Relaxed structures from a DFT study of gaseous ZnBrI; name: bromoiodozinc

They can include metastable forms and fragments. An ion may have rearranged or come apart. Learned potentials proposed many of the starting structures.

The neutral form of ZnBrI (1 Br, 1 I and 1 Zn atoms, singlet), relaxed in ωB97X-D3(BJ):
3
pbc="F F F"
Zn 0.052 -0.005 0.019
Br 2.134 -0.193 0.783
I -2.186 0.197 -0.802

The cation of ZnBrI (1 Br, 1 I and 1 Zn atoms, charge +1, doublet), relaxed in ωB97X-D3(BJ):
3
pbc="F F F"
Zn 0.113 -0.015 0.041
Br 2.141 -0.292 0.789
I -2.255 0.307 -0.83

The anion of ZnBrI (1 Br, 1 I and 1 Zn atoms, charge -1, doublet), relaxed in ωB97X-D3(BJ):
3
pbc="F F F"
Zn 0.242 0.334 -0.763
Br 1.932 0.158 0.962
I -2.174 -0.492 -0.199
